Relaxed structures from a DFT study of a free-standing (111) film of 5 cation layers cut from polar orthorhombic (Pca21) HfO2; polar axis c, 1×2 cell, with 3 × (OH⁻ added on the positive face and H⁺ added on the negative face) per 90 Å² cell

They can include metastable forms, forms that only their symmetry keeps from distorting, and reference structures, such as a clean host or a free molecule. Many lattices were held, and may come from another functional. Learned potentials proposed many of the starting structures, and made any amorphous part.

A film (6 H, 40 Hf and 83 O atoms), relaxed in r2SCAN+rVV10:
129
Lattice="7.1084 0 0 7.0753 12.638 0 0 0 29.9" pbc="T T F"
H 9.061 10.953 6.997
H 7.484 2.866 7.131
H 5.608 5.363 7.376
O 8.117 3.189 7.778
O 5.63 4.562 7.92
O 8.984 11.198 7.923
O 8.821 5.781 8.232
O 4.316 6.693 8.215
O 12.18 11.873 8.215
O 7.137 8.939 8.372
O 3.758 2.624 8.48
O 7.341 0.682 8.556
Hf 3.597 4.897 8.911
O 10.369 8.971 9.045
Hf 6.974 11.271 8.98
Hf 1.891 1.819 9.145
Hf 8.738 7.676 9.125
Hf 5.382 8.066 9.146
Hf 7.304 4.628 9.224
Hf 5.269 1.373 9.28
Hf 10.677 10.999 9.274
O 3.339 0.364 9.733
O 6.878 6.634 9.681
O 6.405 2.899 9.953
O 9.122 3.712 10.023
O 12.572 10.045 9.994
O 8.385 11.169 10.389
O 4.699 5.027 10.54
O 9.659 6.471 10.474
O 13.062 12.605 10.605
O 8.031 8.468 11.031
O 5.135 7.729 11.148
O 1.538 1.377 11.151
O 4.341 2.131 11.19
O 7.294 4.731 11.435
O 10.692 10.929 11.418
Hf 3.426 0.452 11.913
Hf 5.392 3.695 11.914
Hf 7.021 6.786 11.866
Hf 8.817 10.023 12.042
Hf 8.77 3.332 12.119
Hf 12.284 9.66 12.097
Hf 7.126 0.212 12.226
Hf 10.712 6.47 12.151
O 6.815 10.787 12.493
O 3.237 4.488 12.569
O 6.925 2.273 12.703
O 10.448 8.587 12.663
O 5.525 5.697 12.934
O 8.996 12.025 12.962
O 5.06 0.257 13.119
O 8.631 6.616 13.085
O 2.692 1.933 13.339
O 6.312 8.294 13.284
O 11.598 10.363 14.039
O 5.127 3.334 14.068
O 8.039 4.054 14.059
O 8.662 9.672 14.123
O 7.203 0.283 14.447
O 10.779 6.615 14.418
Hf 6.966 2.42 14.813
Hf 10.508 8.728 14.779
Hf 8.889 5.677 14.891
Hf 12.4 11.989 14.944
Hf 5.206 5.283 14.964
Hf 8.736 11.621 15.029
Hf 3.558 2.208 15.115
Hf 7.092 8.517 15.113
O 3.328 0.119 15.297
O 6.872 6.439 15.275
O 3.344 4.258 15.624
O 6.871 10.578 15.65
O 8.972 7.701 15.841
O 5.427 1.385 15.863
O 5.086 8.504 15.945
O 1.538 2.19 15.987
O 6.32 3.959 16.219
O 9.889 10.277 16.221
O 8.689 5.375 17.044
O 4.551 5.992 16.981
O 8.112 12.307 17.004
O 12.217 11.697 17.07
O 3.635 2.287 17.381
O 7.17 8.601 17.377
Hf 3.408 4.419 17.715
Hf 6.94 10.749 17.744
Hf 5.289 7.656 17.806
Hf 1.771 1.334 17.869
Hf 8.72 7.318 17.946
Hf 5.179 1 17.988
Hf 7.103 4.222 18.015
Hf 10.626 10.549 18.04
O 6.876 2.123 18.176
O 10.418 8.417 18.153
O 6.861 6.26 18.558
O 10.419 12.566 18.621
O 8.951 3.401 18.749
O 12.475 9.705 18.746
O 5.123 4.145 18.884
O 8.649 10.406 18.87
O 9.902 5.958 19.17
O 13.476 12.295 19.162
O 4.512 1.724 19.949
O 5.092 7.392 19.941
O 1.567 1.095 19.973
O 8.072 7.983 19.975
O 10.716 10.605 20.349
O 7.228 4.377 20.358
Hf 6.881 6.418 20.671
Hf 3.408 0.078 20.799
Hf 8.672 2.93 20.79
Hf 5.274 3.431 20.75
Hf 12.211 9.272 20.783
Hf 8.798 9.758 20.761
Hf 10.578 6.275 20.973
Hf 14.026 12.594 21.033
O 6.794 10.331 21.08
O 3.249 4.075 21.156
O 6.815 2.122 21.494
O 5.257 5.454 21.609
O 10.375 8.345 21.551
O 8.77 11.721 21.585
O 12.185 12.425 21.799
O 8.644 6.16 21.971
O 2.656 1.626 22.151
O 6.303 7.955 22.154
H 8.602 6.912 22.576
H 3.169 1.926 22.903
H 5.834 7.518 22.873

A film (6 H, 40 Hf and 83 O atoms), relaxed in r2SCAN+rVV10:
129
Lattice="7.1084 0 0 7.0753 12.638 0 0 0 29.8" pbc="T T F"
H 8.461 3.592 6.986
H 5.619 3.903 7.277
H 9.01 10.377 7.329
O 7.955 3.146 7.672
O 5.572 4.659 7.872
O 9.006 11.141 7.917
O 8.828 5.695 8.141
O 12.287 11.868 8.126
O 3.746 2.661 8.335
O 4.106 6.786 8.323
O 7.205 8.984 8.283
O 7.327 0.64 8.608
Hf 3.6 4.868 8.864
O 10.386 9.058 8.943
Hf 7.034 11.185 8.884
Hf 8.87 7.623 9.036
Hf 1.855 1.833 9.073
Hf 5.417 8.078 9.081
Hf 5.276 1.373 9.196
Hf 7.282 4.644 9.159
Hf 10.801 11.039 9.184
O 3.29 0.378 9.546
O 6.906 6.666 9.559
O 6.429 2.88 9.865
O 9.121 3.726 9.949
O 12.618 10.043 9.935
O 4.706 5.058 10.477
O 9.551 6.465 10.492
O 8.095 11.38 10.528
O 5.664 0.069 10.685
O 8.049 8.533 10.922
O 1.564 1.388 11.074
O 4.246 2.24 11.072
O 5.146 7.736 11.061
O 7.295 4.746 11.34
O 10.637 10.919 11.281
Hf 3.491 0.481 11.805
Hf 7.071 6.81 11.77
Hf 5.401 3.705 11.854
Hf 8.796 3.331 12.043
Hf 8.79 10.061 11.994
Hf 7.132 0.193 12.099
Hf 10.734 6.486 12.102
Hf 12.268 9.666 12.05
O 3.239 4.522 12.522
O 6.931 2.274 12.591
O 10.458 8.596 12.589
O 6.745 10.824 12.551
O 5.555 5.711 12.852
O 9.054 12.037 12.896
O 8.626 6.657 13.04
O 5.015 0.348 13.127
O 6.32 8.304 13.189
O 2.699 1.947 13.262
O 5.147 3.336 13.981
O 8.037 4.062 13.964
O 8.665 9.671 14.037
O 11.557 10.384 13.958
O 7.229 0.293 14.329
O 10.796 6.62 14.335
Hf 6.985 2.41 14.713
Hf 10.509 8.731 14.713
Hf 8.902 5.667 14.813
Hf 5.225 5.281 14.884
Hf 8.756 11.637 14.944
Hf 12.428 11.988 14.86
Hf 3.585 2.191 15.027
Hf 7.105 8.514 15.031
O 6.879 6.443 15.205
O 3.336 0.124 15.272
O 3.361 4.251 15.534
O 6.888 10.577 15.565
O 5.464 1.378 15.789
O 8.983 7.698 15.761
O 1.552 2.196 15.898
O 5.097 8.512 15.857
O 6.336 3.955 16.131
O 9.883 10.27 16.145
O 4.562 5.992 16.891
O 8.106 12.317 16.917
O 8.704 5.373 16.956
O 12.231 11.688 16.984
O 3.656 2.288 17.292
O 7.182 8.598 17.289
Hf 3.424 4.414 17.626
Hf 5.304 7.654 17.721
Hf 6.955 10.747 17.658
Hf 1.789 1.334 17.776
Hf 5.197 0.995 17.9
Hf 7.116 4.216 17.927
Hf 8.733 7.316 17.865
Hf 10.641 10.548 17.956
O 6.891 2.123 18.098
O 10.433 8.414 18.066
O 6.875 6.257 18.471
O 10.434 12.564 18.533
O 8.967 3.398 18.659
O 12.49 9.701 18.661
O 5.137 4.146 18.796
O 8.662 10.407 18.786
O 9.915 5.956 19.083
O 13.485 12.29 19.078
O 1.582 1.091 19.882
O 4.524 1.723 19.862
O 5.106 7.388 19.854
O 8.085 7.981 19.888
O 7.244 4.374 20.27
O 10.73 10.603 20.262
Hf 6.895 6.414 20.584
Hf 3.422 0.076 20.711
Hf 8.687 2.926 20.7
Hf 5.288 3.427 20.661
Hf 12.225 9.269 20.697
Hf 8.812 9.757 20.676
Hf 10.592 6.271 20.885
Hf 14.04 12.592 20.947
O 6.808 10.328 20.997
O 3.262 4.073 21.066
O 6.829 2.119 21.403
O 5.271 5.451 21.522
O 10.389 8.343 21.464
O 8.785 11.72 21.499
O 12.199 12.424 21.713
O 8.658 6.158 21.884
O 2.668 1.624 22.063
O 6.316 7.951 22.066
H 8.617 6.912 22.487
H 3.181 1.926 22.814
H 5.848 7.515 22.786

A film (6 H, 40 Hf and 83 O atoms), relaxed in r2SCAN+rVV10:
129
Lattice="7.1084 0 0 7.0753 12.638 0 0 0 29.8" pbc="T T F"
H 7.486 2.902 6.992
H 5.629 5.392 7.25
H 8.966 10.417 7.267
O 8.114 3.197 7.656
O 5.653 4.587 7.787
O 8.982 11.135 7.91
O 8.852 5.797 8.116
O 4.332 6.711 8.112
O 12.264 11.861 8.067
O 3.774 2.661 8.342
O 7.174 8.991 8.257
O 7.339 0.686 8.517
Hf 3.626 4.886 8.777
O 10.408 9.006 8.872
Hf 7.002 11.253 8.885
Hf 1.899 1.84 9.028
Hf 8.785 7.686 9.013
Hf 5.409 8.08 9.029
Hf 7.325 4.652 9.102
Hf 10.797 11.021 9.136
Hf 5.277 1.41 9.159
O 3.312 0.361 9.529
O 6.905 6.666 9.547
O 6.401 2.93 9.832
O 9.134 3.739 9.89
O 12.605 10.059 9.904
O 4.698 5.053 10.412
O 9.643 6.521 10.387
O 8.128 11.386 10.5
O 5.767 0.033 10.571
O 8.037 8.536 10.897
O 1.566 1.401 11.025
O 4.28 2.199 11.037
O 5.142 7.745 11.023
O 10.637 10.915 11.245
O 7.308 4.756 11.297
Hf 7.042 6.809 11.743
Hf 3.467 0.468 11.763
Hf 5.401 3.711 11.784
Hf 8.791 3.34 11.993
Hf 10.727 6.491 12.046
Hf 12.264 9.668 12.012
Hf 8.791 10.058 11.969
Hf 7.139 0.188 12.055
O 6.93 2.273 12.542
O 3.242 4.517 12.454
O 6.752 10.816 12.511
O 10.453 8.6 12.559
O 5.544 5.71 12.801
O 9.05 12.037 12.866
O 5.027 0.312 13.044
O 8.633 6.646 12.971
O 2.704 1.946 13.209
O 6.309 8.303 13.162
O 5.142 3.339 13.927
O 8.043 4.063 13.915
O 11.553 10.384 13.927
O 8.662 9.673 14.012
O 7.222 0.297 14.291
O 10.79 6.62 14.297
Hf 6.974 2.42 14.654
Hf 10.511 8.728 14.685
Hf 5.222 5.283 14.839
Hf 8.899 5.676 14.766
Hf 12.422 11.992 14.811
Hf 8.747 11.64 14.907
Hf 3.582 2.205 14.974
Hf 7.092 8.516 15.004
O 6.881 6.443 15.144
O 3.332 0.131 15.222
O 3.359 4.258 15.49
O 6.877 10.583 15.528
O 5.452 1.384 15.73
O 8.977 7.702 15.727
O 1.553 2.2 15.832
O 5.09 8.512 15.836
O 6.334 3.955 16.079
O 9.877 10.282 16.114
O 4.588 5.991 16.848
O 8.693 5.376 16.903
O 8.088 12.321 16.876
O 12.23 11.701 16.951
O 3.649 2.289 17.254
O 7.179 8.605 17.255
Hf 3.419 4.435 17.583
Hf 6.949 10.74 17.618
Hf 1.769 1.356 17.687
Hf 5.311 7.642 17.724
Hf 5.196 1.005 17.838
Hf 8.726 7.312 17.84
Hf 7.102 4.238 17.886
Hf 10.635 10.544 17.917
O 6.894 2.113 18.029
O 10.418 8.437 18.038
O 6.898 6.254 18.464
O 10.402 12.584 18.462
O 8.957 3.402 18.61
O 12.484 9.718 18.621
O 5.115 4.096 18.729
O 8.663 10.449 18.779
O 9.935 5.967 19.015
O 13.476 12.293 19.056
O 1.572 1.104 19.832
O 5.102 7.392 19.807
O 8.036 8.049 19.833
O 4.587 1.639 19.87
O 7.182 4.32 20.175
O 10.762 10.684 20.275
Hf 3.335 0.118 20.573
Hf 8.678 2.99 20.648
Hf 5.297 3.447 20.615
Hf 6.967 6.403 20.648
Hf 12.213 9.225 20.647
Hf 8.792 9.749 20.657
Hf 7.042 0.007 20.865
Hf 10.501 6.256 20.885
O 3.298 4.008 20.986
O 6.754 10.407 21.035
O 6.842 2.091 21.377
O 10.375 8.412 21.38
O 5.264 5.428 21.487
O 8.771 11.764 21.453
O 8.668 6.055 21.642
O 12.178 12.528 21.861
O 2.639 1.627 22
O 6.272 7.979 22.032
H 12.129 11.813 22.504
H 3.215 1.98 22.681
H 5.88 7.568 22.808
